Relaxed structures: P-62m Pd2Si(10-10) on P63cm GdInO3(11-20)

6 cells of Pd2Si(10-10) on 1 of GdInO3(11-20), with [0001] along [1-100]; the film is strained by +4.6% and −4.9% in the plane and +0.7% along its normal. The learned potential PET-MAD placed the film on the substrate, for up to three pairs of terminations. DFT then relaxed up to 6 Å on each side of the interface, with the rest of the substrate held and the rest of the film rigid, and the same atoms of each slab alone.

The interface (36 Gd, 36 In, 108 O, 108 Pd and 54 Si atoms), relaxed in r2SCAN+rVV10:
342
Lattice="10.9525 0 0 0 12.2973 0 0 0 50.4" pbc="T T F"
O 0.003 7.527 7.631
O 3.769 7.412 7.815
O 7.191 7.411 7.814
O 3.524 11.443 7.775
O 7.435 11.443 7.777
In 3.654 9.431 7.891
In 7.307 9.431 7.893
In 0.005 9.548 7.885
O 0.003 11.552 7.921
O 1.835 2.772 8.816
O 9.123 2.772 8.817
O 5.478 3.892 8.849
Gd 5.479 6.188 8.849
Gd 1.866 0.413 8.88
Gd 9.09 0.413 8.88
Gd 1.792 6.724 8.879
Gd 9.167 6.723 8.879
O 1.825 9.138 8.917
O 9.137 9.137 8.918
O 5.479 9.775 8.923
Gd 5.478 12.138 8.927
O 0.003 5.42 9.587
O 3.878 1.168 9.735
O 7.076 1.169 9.735
In 0.002 3.266 9.687
In 3.65 3.323 9.693
In 7.306 3.324 9.693
O 3.415 5.459 9.866
O 7.542 5.459 9.866
O 0.002 1.105 9.998
O 5.477 7.318 10.735
O 2.017 11.567 10.82
O 8.938 11.568 10.819
O 1.647 7.374 11
O 9.309 7.374 11.001
In 5.478 9.425 10.98
In 1.832 9.492 10.969
In 9.124 9.492 10.969
O 5.479 11.514 11.106
Gd 0.001 0.019 11.926
Gd 3.659 0.497 11.925
Gd 7.295 0.497 11.924
O 3.65 2.997 11.877
O 7.303 2.997 11.877
O 0 3.683 11.867
Gd 0.001 6.076 11.916
Gd 3.638 6.527 11.919
Gd 7.316 6.528 11.919
O 3.647 9.078 11.93
O 7.309 9.077 11.929
O 0.001 9.889 11.927
O 5.476 5.388 12.763
O 1.672 1.216 12.858
O 9.28 1.216 12.858
In 1.826 3.312 12.947
In 5.476 3.312 12.946
In 9.126 3.312 12.947
O 1.984 5.388 13.038
O 8.968 5.388 13.038
O 5.476 1.216 13.123
O 0 7.364 13.824
O 3.492 11.536 13.909
O 7.461 11.536 13.909
In 0 9.46 14.002
In 3.65 9.46 14
In 7.303 9.46 14
O 3.804 7.364 14.089
O 7.149 7.364 14.089
O 0 11.536 14.184
Gd 1.825 0.435 15.055
Gd 9.127 0.435 15.055
O 1.825 2.973 15.055
O 9.127 2.973 15.055
O 5.476 3.688 15.055
Gd 5.476 6.125 15.055
Gd 1.825 6.583 15.055
Gd 9.127 6.583 15.055
O 1.825 9.122 15.055
O 9.127 9.122 15.055
O 5.476 9.837 15.055
Gd 5.476 12.274 15.055
O 0 5.388 15.925
O 3.804 1.216 16.02
O 7.149 1.216 16.02
In 0 3.312 16.107
In 3.65 3.312 16.109
In 7.303 3.312 16.109
O 3.492 5.388 16.2
O 7.461 5.388 16.2
O 0 1.216 16.285
O 5.476 7.364 16.986
O 1.984 11.536 17.07
O 8.968 11.536 17.07
In 1.826 9.46 17.162
In 5.476 9.46 17.163
In 9.126 9.46 17.162
O 1.672 7.364 17.251
O 9.28 7.364 17.251
O 5.476 11.536 17.346
Gd 3.651 0.435 18.216
Gd 7.302 0.435 18.216
O 3.651 2.973 18.216
O 7.302 2.973 18.216
O 0 3.688 18.216
Gd 0 6.125 18.216
Gd 3.651 6.583 18.216
Gd 7.302 6.583 18.216
O 3.651 9.122 18.216
O 7.302 9.122 18.216
O 0 9.837 18.216
Gd 0 12.274 18.216
O 5.476 5.388 19.086
O 1.672 1.216 19.182
O 9.28 1.216 19.182
In 1.826 3.312 19.271
In 5.476 3.312 19.269
In 9.126 3.312 19.271
O 5.476 1.216 19.447
O 1.984 5.388 19.362
O 8.968 5.388 19.362
O 0 7.364 20.147
O 3.492 11.536 20.232
O 7.461 11.536 20.232
In 0 9.46 20.325
In 3.65 9.46 20.323
In 7.303 9.46 20.323
O 3.804 7.364 20.412
O 7.149 7.364 20.412
O 0 11.546 20.501
Gd 1.827 6.593 21.347
Gd 9.126 6.593 21.346
O 5.476 9.842 21.346
Gd 5.476 12.258 21.32
Gd 1.826 0.446 21.351
Gd 9.126 0.446 21.351
O 1.829 2.963 21.392
O 9.123 2.962 21.392
O 5.476 3.664 21.404
Gd 5.476 6.09 21.362
O 1.824 9.124 21.357
O 9.129 9.124 21.357
O 0 5.358 22.232
O 3.807 1.204 22.348
O 7.145 1.204 22.348
In 0 3.277 22.46
In 3.648 3.303 22.514
In 7.305 3.303 22.514
O 3.49 5.384 22.573
O 7.462 5.384 22.572
O 0 1.175 22.684
O 5.476 7.344 23.227
O 2.012 11.576 23.326
O 8.94 11.577 23.327
O 1.616 7.34 23.52
O 9.336 7.34 23.519
In 1.817 9.459 23.49
In 5.476 9.47 23.478
In 9.135 9.459 23.49
O 5.476 11.576 23.559
Gd 3.67 0.304 24.417
Gd 7.283 0.303 24.417
Gd 0 6.08 24.404
Gd 3.637 6.799 24.426
Gd 7.315 6.799 24.426
O 3.648 9.121 24.367
O 7.304 9.122 24.366
O 0 9.9 24.353
Gd 0 12.089 24.455
O 3.637 2.752 24.615
O 7.315 2.752 24.615
O 0 3.645 24.554
O 5.477 5.52 25.405
O 2.025 5.478 25.563
O 8.926 5.477 25.563
In 1.809 3.266 25.839
In 5.476 3.265 25.832
In 9.144 3.264 25.838
O 1.825 0.189 25.927
O 9.128 0.193 25.927
O 5.476 0.39 26.006
Si 5.477 6.123 27.015
Si 1.939 6.209 27.108
Si 9.01 6.207 27.108
Pd 10.95 7.434 27.535
Pd 3.741 7.592 27.52
Pd 7.212 7.595 27.519
Si 1.823 0.019 27.573
Si 5.475 0.031 27.618
Si 9.13 0.018 27.573
Pd 0.003 1.972 27.557
Pd 3.588 1.973 27.607
Pd 7.361 1.974 27.606
Pd 1.835 9.892 27.943
Pd 9.117 9.893 27.943
Pd 5.475 9.94 27.979
Pd 5.473 4.12 28.302
Pd 1.799 4.166 28.352
Pd 9.155 4.163 28.35
Pd 0 11.703 28.996
Pd 3.627 11.733 29.046
Pd 7.324 11.734 29.046
Si -0.001 9.231 29.381
Si 3.65 9.284 29.441
Si 7.301 9.286 29.44
Pd 1.787 1.48 29.635
Pd 5.475 1.495 29.602
Pd 9.165 1.481 29.632
Pd 1.848 7.667 29.599
Pd 9.102 7.669 29.601
Si 0 3.178 29.707
Si 3.643 3.181 29.673
Si 7.308 3.18 29.67
Pd 5.477 7.712 29.677
Pd 3.665 5.63 29.92
Pd 7.287 5.629 29.91
Pd 10.951 5.65 30.025
Pd 1.805 10.184 30.929
Pd 9.146 10.184 30.93
Pd 5.475 10.209 30.953
Pd 1.838 3.901 31.128
Pd 5.478 3.894 31.113
Pd 9.112 3.901 31.127
Si 1.825 0.097 31.524
Si 5.475 0.123 31.512
Si 9.126 0.098 31.523
Si 1.862 6.29 31.512
Si 5.479 6.27 31.517
Si 9.086 6.29 31.512
Pd -0.001 1.841 31.82
Pd 3.649 1.819 31.788
Pd 7.303 1.817 31.785
Pd -0.001 8.155 31.784
Pd 3.639 8.185 31.818
Pd 7.313 8.185 31.819
Pd -0.001 4.968 33.007
Pd 3.65 4.968 33.007
Pd 7.301 4.968 33.007
Pd -0.001 11.117 33.007
Pd 3.65 11.117 33.007
Pd 7.301 11.117 33.007
Si 1.822 3.185 33.319
Si 5.473 3.185 33.319
Si 9.124 3.185 33.319
Si 1.822 9.334 33.319
Si 5.473 9.334 33.319
Si 9.124 9.334 33.319
Pd 1.826 0.883 33.746
Pd 5.477 0.883 33.746
Pd 9.128 0.883 33.746
Pd 1.826 7.032 33.746
Pd 5.477 7.032 33.746
Pd 9.128 7.032 33.746
Si 0 0.079 35.22
Si 3.651 0.079 35.22
Si 7.301 0.079 35.22
Pd 3.649 2.523 35.219
Pd 7.3 2.523 35.219
Pd 10.951 2.523 35.219
Pd 1.823 4.614 35.221
Pd 5.474 4.614 35.221
Pd 9.125 4.614 35.221
Si 0 6.228 35.22
Si 3.651 6.228 35.22
Si 7.301 6.228 35.22
Pd 3.649 8.672 35.219
Pd 7.3 8.672 35.219
Pd 10.951 8.672 35.219
Pd 1.823 10.763 35.221
Pd 5.474 10.763 35.221
Pd 9.125 10.763 35.221
Pd 1.824 0.886 36.694
Pd 5.475 0.886 36.694
Pd 9.126 0.886 36.694
Pd 1.824 7.035 36.694
Pd 5.475 7.035 36.694
Pd 9.126 7.035 36.694
Si 1.821 3.186 37.123
Si 5.472 3.186 37.123
Si 9.123 3.186 37.123
Si 1.821 9.334 37.123
Si 5.472 9.334 37.123
Si 9.123 9.334 37.123
Pd 3.65 4.97 37.434
Pd 7.301 4.97 37.434
Pd 10.951 4.97 37.434
Pd 3.65 11.119 37.434
Pd 7.301 11.119 37.434
Pd 10.951 11.119 37.434
Pd 3.649 1.924 38.587
Pd 7.3 1.924 38.587
Pd 10.951 1.924 38.587
Pd 3.649 8.073 38.587
Pd 7.3 8.073 38.587
Pd 10.951 8.073 38.587
Si 1.829 0.058 38.895
Si 5.48 0.058 38.895
Si 9.131 0.058 38.895
Si 1.829 6.207 38.895
Si 5.48 6.207 38.895
Si 9.131 6.207 38.895
Pd 1.823 3.94 39.387
Pd 5.474 3.94 39.387
Pd 9.125 3.94 39.387
Pd 1.823 10.088 39.387
Pd 5.474 10.088 39.387
Pd 9.125 10.088 39.387
Pd 1.82 1.481 40.727
Pd 5.471 1.481 40.727
Pd 9.122 1.481 40.727
Pd 1.82 7.63 40.727
Pd 5.471 7.63 40.727
Pd 9.122 7.63 40.727
Si 3.647 3.082 40.893
Si 7.298 3.082 40.893
Si 10.949 3.082 40.893
Si 3.647 9.231 40.893
Si 7.298 9.231 40.893
Si 10.949 9.231 40.893
Pd 3.646 5.485 40.96
Pd 7.297 5.485 40.96
Pd 10.947 5.485 40.96
Pd 3.646 11.633 40.96
Pd 7.297 11.633 40.96
Pd 10.947 11.633 40.96
Pd 1.821 3.805 42.363
Pd 5.472 3.805 42.363
Pd 9.123 3.805 42.363
Pd 1.821 9.953 42.363
Pd 5.472 9.953 42.363
Pd 9.123 9.953 42.363
Si 1.821 -0.001 42.64
Si 5.472 -0.001 42.64
Si 9.123 -0.001 42.64
Si 1.821 6.148 42.64
Si 5.472 6.148 42.64
Si 9.123 6.148 42.64
Pd 3.643 1.526 42.842
Pd 7.294 1.526 42.842
Pd 10.945 1.526 42.842
Pd 3.643 7.675 42.842
Pd 7.294 7.675 42.842
Pd 10.945 7.675 42.842

The strained slab of P-62m Pd2Si(10-10) alone (108 Pd and 54 Si atoms), relaxed in r2SCAN+rVV10:
162
Lattice="10.9525 0 0 0 12.2973 0 0 0 28.8" pbc="T T F"
Pd 3.648 1.518 6.772
Pd 7.299 1.518 6.772
Pd 10.95 1.517 6.771
Pd 3.648 7.666 6.771
Pd 7.299 7.666 6.772
Pd 10.95 7.666 6.772
Si 1.823 6.134 6.98
Si 5.474 6.134 6.981
Si 9.124 6.134 6.981
Si 1.823 12.283 6.981
Si 5.473 12.283 6.981
Si 9.124 12.283 6.981
Pd 1.822 3.812 7.238
Pd 5.474 3.811 7.238
Pd 9.124 3.812 7.239
Pd 1.823 9.96 7.238
Pd 5.473 9.96 7.239
Pd 9.124 9.96 7.238
Pd 3.648 5.498 8.636
Pd 7.298 5.498 8.639
Pd 10.949 5.498 8.638
Pd 3.647 11.647 8.638
Pd 7.298 11.647 8.638
Pd 10.95 11.647 8.637
Si 3.648 3.09 8.7
Si 7.299 3.09 8.701
Si 10.95 3.09 8.7
Si 3.648 9.239 8.7
Si 7.299 9.239 8.7
Si 10.95 9.238 8.7
Pd 1.823 1.484 8.887
Pd 5.473 1.483 8.887
Pd 9.125 1.483 8.887
Pd 1.823 7.632 8.887
Pd 5.473 7.632 8.887
Pd 9.124 7.632 8.887
Pd 1.823 3.972 10.218
Pd 5.473 3.971 10.218
Pd 9.125 3.971 10.218
Pd 1.823 10.12 10.218
Pd 5.474 10.12 10.218
Pd 9.125 10.12 10.218
Si 1.826 0.085 10.733
Si 5.477 0.085 10.734
Si 9.128 0.085 10.733
Si 1.826 6.234 10.734
Si 5.477 6.233 10.734
Si 9.128 6.234 10.733
Pd 3.649 1.953 11.017
Pd 7.3 1.953 11.016
Pd 10.95 1.953 11.017
Pd 3.649 8.102 11.017
Pd 7.3 8.101 11.016
Pd 10.95 8.101 11.016
Pd 3.649 4.984 12.187
Pd 7.3 4.984 12.187
Pd 10.951 4.984 12.187
Pd 3.649 11.133 12.187
Pd 7.3 11.133 12.187
Pd 10.951 11.133 12.187
Si 1.821 3.201 12.499
Si 5.472 3.201 12.499
Si 9.123 3.201 12.499
Si 1.821 9.35 12.499
Si 5.472 9.35 12.499
Si 9.123 9.35 12.499
Pd 1.825 0.899 12.926
Pd 5.476 0.899 12.926
Pd 9.126 0.899 12.926
Pd 1.825 7.048 12.926
Pd 5.476 7.048 12.926
Pd 9.126 7.048 12.926
Si 3.649 0.095 14.4
Si 7.3 0.095 14.4
Si 10.951 0.095 14.4
Pd 3.648 2.539 14.399
Pd 7.299 2.539 14.399
Pd 10.95 2.539 14.399
Pd 1.822 4.631 14.4
Pd 5.473 4.631 14.4
Pd 9.124 4.631 14.4
Si 3.649 6.244 14.4
Si 7.3 6.244 14.4
Si 10.951 6.244 14.4
Pd 3.648 8.688 14.399
Pd 7.299 8.688 14.399
Pd 10.95 8.688 14.399
Pd 1.822 10.779 14.4
Pd 5.473 10.779 14.4
Pd 9.124 10.779 14.4
Pd 1.823 0.903 15.874
Pd 5.474 0.903 15.874
Pd 9.125 0.903 15.874
Pd 1.823 7.051 15.874
Pd 5.474 7.051 15.874
Pd 9.125 7.051 15.874
Si 1.82 3.202 16.303
Si 5.471 3.202 16.303
Si 9.122 3.202 16.303
Si 1.82 9.351 16.303
Si 5.471 9.351 16.303
Si 9.122 9.351 16.303
Pd 3.648 4.987 16.614
Pd 7.299 4.987 16.614
Pd 10.95 4.987 16.614
Pd 3.648 11.135 16.614
Pd 7.299 11.135 16.614
Pd 10.95 11.135 16.614
Pd 3.648 1.941 17.767
Pd 7.299 1.941 17.767
Pd 10.95 1.941 17.767
Pd 3.648 8.089 17.767
Pd 7.299 8.089 17.767
Pd 10.95 8.089 17.767
Si 1.828 0.074 18.075
Si 5.479 0.074 18.075
Si 9.129 0.074 18.075
Si 1.828 6.223 18.075
Si 5.479 6.223 18.075
Si 9.129 6.223 18.075
Pd 1.822 3.956 18.567
Pd 5.473 3.956 18.567
Pd 9.124 3.956 18.567
Pd 1.822 10.105 18.567
Pd 5.473 10.105 18.567
Pd 9.124 10.105 18.567
Pd 1.819 1.498 19.907
Pd 5.47 1.498 19.907
Pd 9.121 1.498 19.907
Pd 1.819 7.646 19.907
Pd 5.47 7.646 19.907
Pd 9.121 7.646 19.907
Si 3.646 3.099 20.073
Si 7.297 3.099 20.073
Si 10.948 3.099 20.073
Pd 3.645 5.501 20.14
Pd 7.295 5.501 20.14
Pd 10.946 5.501 20.14
Si 3.646 9.247 20.073
Si 7.297 9.247 20.073
Si 10.948 9.247 20.073
Pd 3.645 11.65 20.14
Pd 7.295 11.65 20.14
Pd 10.946 11.65 20.14
Pd 1.82 3.821 21.543
Pd 5.471 3.821 21.543
Pd 9.122 3.821 21.543
Pd 1.82 9.97 21.543
Pd 5.471 9.97 21.543
Pd 9.122 9.97 21.543
Si 1.82 0.016 21.82
Si 5.471 0.016 21.82
Si 9.121 0.016 21.82
Si 1.82 6.164 21.82
Si 5.471 6.164 21.82
Si 9.121 6.164 21.82
Pd 3.642 1.543 22.022
Pd 7.293 1.543 22.022
Pd 10.944 1.543 22.022
Pd 3.642 7.691 22.022
Pd 7.293 7.691 22.022
Pd 10.944 7.691 22.022

The interface (36 Gd, 36 In, 108 O, 108 Pd and 54 Si atoms), relaxed in r2SCAN+rVV10:
342
Lattice="10.9525 0 0 0 12.2973 0 0 0 50.4" pbc="T T F"
O 0.003 7.527 7.669
O 3.524 11.443 7.813
O 7.435 11.443 7.815
O 3.769 7.412 7.853
O 7.191 7.411 7.852
In 3.654 9.431 7.929
In 7.307 9.431 7.931
In 0.005 9.548 7.923
O 0.003 11.552 7.959
Gd 1.866 0.413 8.918
Gd 9.09 0.413 8.918
O 1.835 2.772 8.854
O 9.123 2.772 8.855
O 5.478 3.892 8.887
Gd 5.479 6.188 8.887
Gd 1.792 6.724 8.917
Gd 9.167 6.723 8.917
O 1.825 9.138 8.954
O 9.137 9.137 8.955
O 5.479 9.775 8.961
Gd 5.478 12.138 8.965
O 0.003 5.42 9.625
In 0.002 3.266 9.725
In 3.65 3.323 9.731
In 7.306 3.324 9.731
O 3.878 1.168 9.773
O 7.076 1.169 9.773
O 3.415 5.459 9.904
O 7.542 5.459 9.904
O 0.002 1.105 10.036
O 5.477 7.318 10.773
O 2.017 11.567 10.858
O 8.938 11.568 10.857
O 1.647 7.374 11.038
O 9.309 7.374 11.039
In 5.478 9.425 11.018
In 1.832 9.492 11.007
In 9.124 9.492 11.007
O 5.479 11.514 11.144
O 3.65 2.997 11.915
O 7.303 2.997 11.915
O 0 3.683 11.905
Gd 0.001 0.019 11.964
Gd 3.659 0.497 11.962
Gd 7.295 0.497 11.962
Gd 0.001 6.076 11.954
Gd 3.638 6.527 11.957
Gd 7.316 6.528 11.957
O 3.647 9.078 11.968
O 7.309 9.077 11.967
O 0.001 9.889 11.965
O 5.476 5.388 12.801
O 1.672 1.216 12.896
O 9.28 1.216 12.896
In 1.826 3.312 12.985
In 5.476 3.312 12.983
In 9.126 3.312 12.985
O 1.984 5.388 13.076
O 8.968 5.388 13.076
O 5.476 1.216 13.161
O 0 7.364 13.862
O 3.492 11.536 13.947
O 7.461 11.536 13.947
In 0 9.46 14.04
In 3.65 9.46 14.038
In 7.303 9.46 14.038
O 3.804 7.364 14.127
O 7.149 7.364 14.127
O 0 11.536 14.222
Gd 1.825 0.435 15.092
Gd 9.127 0.435 15.092
O 1.825 2.973 15.092
O 9.127 2.973 15.092
O 5.476 3.688 15.092
Gd 5.476 6.125 15.092
Gd 1.825 6.583 15.092
Gd 9.127 6.583 15.092
O 1.825 9.122 15.092
O 9.127 9.122 15.092
O 5.476 9.837 15.092
Gd 5.476 12.274 15.092
O 0 5.388 15.963
O 3.804 1.216 16.058
O 7.149 1.216 16.058
In 0 3.312 16.145
In 3.65 3.312 16.147
In 7.303 3.312 16.147
O 3.492 5.388 16.238
O 7.461 5.388 16.238
O 0 1.216 16.323
O 5.476 7.364 17.024
O 1.984 11.536 17.108
O 8.968 11.536 17.108
In 1.826 9.46 17.2
In 5.476 9.46 17.201
In 9.126 9.46 17.2
O 1.672 7.364 17.288
O 9.28 7.364 17.288
O 5.476 11.536 17.384
Gd 3.651 0.435 18.254
Gd 7.302 0.435 18.254
O 3.651 2.973 18.254
O 7.302 2.973 18.254
O 0 3.688 18.254
Gd 0 6.125 18.254
Gd 3.651 6.583 18.254
Gd 7.302 6.583 18.254
O 3.651 9.122 18.254
O 7.302 9.122 18.254
O 0 9.837 18.254
Gd 0 12.274 18.254
O 5.476 5.388 19.124
O 1.672 1.216 19.22
O 9.28 1.216 19.22
In 1.826 3.312 19.309
In 5.476 3.312 19.307
In 9.126 3.312 19.309
O 1.984 5.388 19.4
O 8.968 5.388 19.4
O 5.476 1.216 19.485
O 0 7.364 20.185
O 3.492 11.536 20.27
O 7.461 11.536 20.27
In 0 9.46 20.363
In 3.65 9.46 20.361
In 7.303 9.46 20.361
O 3.804 7.364 20.45
O 7.149 7.364 20.45
O 0.001 11.537 20.52
Gd 1.827 0.437 21.376
Gd 9.122 0.442 21.365
O 1.847 2.998 21.422
O 9.108 3.001 21.418
O 5.512 3.715 21.424
Gd 5.484 6.133 21.417
Gd 1.829 6.612 21.385
Gd 9.123 6.609 21.395
O 1.826 9.116 21.418
O 9.128 9.109 21.424
O 5.476 9.802 21.41
Gd 5.466 12.232 21.36
O 3.8 1.215 22.344
O 7.136 1.216 22.337
O 10.95 5.393 22.273
In -0.001 3.296 22.45
In 3.689 3.331 22.478
In 7.316 3.323 22.546
O 10.931 1.192 22.609
O 3.505 5.429 22.643
O 7.46 5.417 22.695
O 5.502 7.354 23.329
O 2.031 11.497 23.334
O 8.957 11.536 23.313
O 1.628 7.351 23.552
O 9.316 7.356 23.587
In 1.825 9.441 23.595
In 5.481 9.47 23.587
In 9.146 9.467 23.585
O 5.471 11.542 23.576
Gd 7.295 0.31 24.382
Gd 3.611 0.407 24.438
Gd 10.935 6.099 24.435
Gd 0.057 12.175 24.439
O 3.849 2.907 24.539
O 10.911 3.704 24.528
Gd 3.644 6.769 24.512
O 7.386 2.743 24.607
Gd 7.329 6.78 24.562
O 3.662 9.086 24.576
O 7.316 9.12 24.553
O 0.005 9.882 24.563
O 1.661 1.182 25.205
In 1.874 3.243 25.582
O 5.47 5.841 25.741
O 9.194 0.579 25.753
O 5.492 0.7 25.839
In 9.195 3.081 25.829
O 9.028 5.658 25.802
O 1.906 5.844 25.757
In 5.531 3.046 25.863
Pd 3.906 10.243 26.962
Pd 10.727 10.198 27.046
Pd 7.314 10.306 27.093
Si 5.53 12.012 27.217
Si 9.109 12.011 27.21
Si 5.461 5.714 27.414
Si 1.859 5.805 27.422
Si 9.133 5.708 27.474
Si 1.848 11.237 27.549
Pd 1.837 1.563 27.62
Pd 7.296 3.942 27.647
Pd 0.181 3.952 27.631
Pd 3.531 3.953 27.624
Pd 5.515 8.204 27.808
Pd 9.077 8.17 27.794
Pd 1.851 8.369 27.878
Pd 9.28 2.006 28.278
Pd 5.342 2.008 28.354
Pd 7.319 0.139 28.788
Pd 0.032 6.434 28.764
Pd 3.657 6.432 28.783
Pd 7.284 6.394 28.798
Pd 3.652 12.261 28.839
Pd 0.024 12.271 28.854
Si 7.306 8.773 29.217
Si 10.883 8.785 29.229
Si 3.733 8.787 29.254
Si 0.404 2.341 29.388
Si 3.236 2.344 29.385
Si 7.332 2.437 29.499
Pd 5.538 10.482 29.67
Pd 9.085 10.467 29.651
Pd 5.477 4.507 29.837
Pd 9.137 4.498 29.801
Pd 1.844 4.489 29.852
Pd 1.837 10.462 29.857
Pd 1.837 0.943 30.933
Pd 5.516 0.965 30.938
Pd 9.117 0.997 30.919
Pd 1.837 7.236 30.858
Pd 5.492 7.218 30.87
Pd 9.127 7.203 30.861
Si 7.309 5.525 31.147
Si 10.949 5.528 31.148
Si 3.672 5.524 31.16
Si 3.737 11.581 31.203
Si 7.327 11.608 31.165
Si 10.878 11.575 31.209
Pd 0.018 3.146 31.564
Pd 3.659 3.136 31.565
Pd 7.312 3.186 31.645
Pd 3.695 9.279 31.589
Pd 7.317 9.297 31.567
Pd 10.925 9.272 31.577
Pd 0.011 0.738 33.082
Pd 3.662 0.738 33.082
Pd 7.312 0.738 33.082
Si 1.838 2.351 33.082
Si 5.489 2.351 33.082
Si 9.14 2.351 33.082
Pd 1.837 4.795 33.081
Pd 5.487 4.795 33.081
Pd 9.138 4.795 33.081
Pd 0.011 6.886 33.082
Pd 3.662 6.886 33.082
Pd 7.312 6.886 33.082
Si 1.838 8.499 33.082
Si 5.489 8.499 33.082
Si 9.14 8.499 33.082
Pd 1.837 10.943 33.081
Pd 5.487 10.943 33.081
Pd 9.138 10.943 33.081
Pd 0.011 3.158 34.555
Pd 3.662 3.158 34.555
Pd 7.313 3.158 34.555
Pd 0.011 9.307 34.555
Pd 3.662 9.307 34.555
Pd 7.313 9.307 34.555
Si 0.009 5.457 34.984
Si 3.659 5.457 34.984
Si 7.31 5.457 34.984
Si 0.009 11.606 34.984
Si 3.659 11.606 34.984
Si 7.31 11.606 34.984
Pd 1.837 1.093 35.296
Pd 5.488 1.093 35.296
Pd 9.139 1.093 35.296
Pd 1.837 7.242 35.296
Pd 5.488 7.242 35.296
Pd 9.139 7.242 35.296
Pd 1.837 4.165 36.505
Pd 5.488 4.165 36.505
Pd 9.139 4.165 36.505
Pd 1.837 10.314 36.505
Pd 5.488 10.314 36.505
Pd 9.139 10.314 36.505
Si 0.009 2.382 36.817
Si 3.66 2.382 36.817
Si 7.311 2.382 36.817
Si 0.009 8.531 36.817
Si 3.66 8.531 36.817
Si 7.311 8.531 36.817
Pd 0.013 0.08 37.245
Pd 3.664 0.08 37.245
Pd 7.315 0.08 37.245
Pd 0.013 6.229 37.245
Pd 3.664 6.229 37.245
Pd 7.315 6.229 37.245
Pd 1.837 1.74 38.635
Pd 5.488 1.74 38.635
Pd 9.139 1.74 38.635
Pd 1.837 7.888 38.635
Pd 5.488 7.888 38.635
Pd 9.139 7.888 38.635
Pd 0.011 3.814 38.737
Pd 3.662 3.814 38.737
Pd 7.312 3.814 38.737
Si 1.838 5.425 38.693
Si 5.489 5.425 38.693
Si 9.139 5.425 38.693
Pd 0.011 9.962 38.737
Pd 3.662 9.962 38.737
Pd 7.312 9.962 38.737
Si 1.838 11.573 38.693
Si 5.489 11.573 38.693
Si 9.139 11.573 38.693
Pd 0.011 0.135 40.113
Pd 3.662 0.135 40.113
Pd 7.313 0.135 40.113
Pd 0.011 6.284 40.113
Pd 3.662 6.284 40.113
Pd 7.313 6.284 40.113
Si 0.008 2.412 40.649
Si 3.659 2.412 40.649
Si 7.31 2.412 40.649
Si 0.008 8.561 40.649
Si 3.659 8.561 40.649
Si 7.31 8.561 40.649
Pd 1.835 4.243 40.947
Pd 5.486 4.243 40.947
Pd 9.136 4.243 40.947
Pd 1.835 10.391 40.947
Pd 5.486 10.391 40.947
Pd 9.136 10.391 40.947
Pd 1.839 0.931 42.086
Pd 5.49 0.931 42.086
Pd 9.14 0.931 42.086
Pd 1.839 7.079 42.086
Pd 5.49 7.079 42.086
Pd 9.14 7.079 42.086
Si 0.013 5.427 42.367
Si 3.664 5.427 42.367
Si 7.314 5.427 42.367
Si 0.013 11.576 42.367
Si 3.664 11.576 42.367
Si 7.314 11.576 42.367
Pd 0.008 3.09 42.825
Pd 3.658 3.09 42.825
Pd 7.309 3.09 42.825
Pd 0.008 9.239 42.825
Pd 3.658 9.239 42.825
Pd 7.309 9.239 42.825
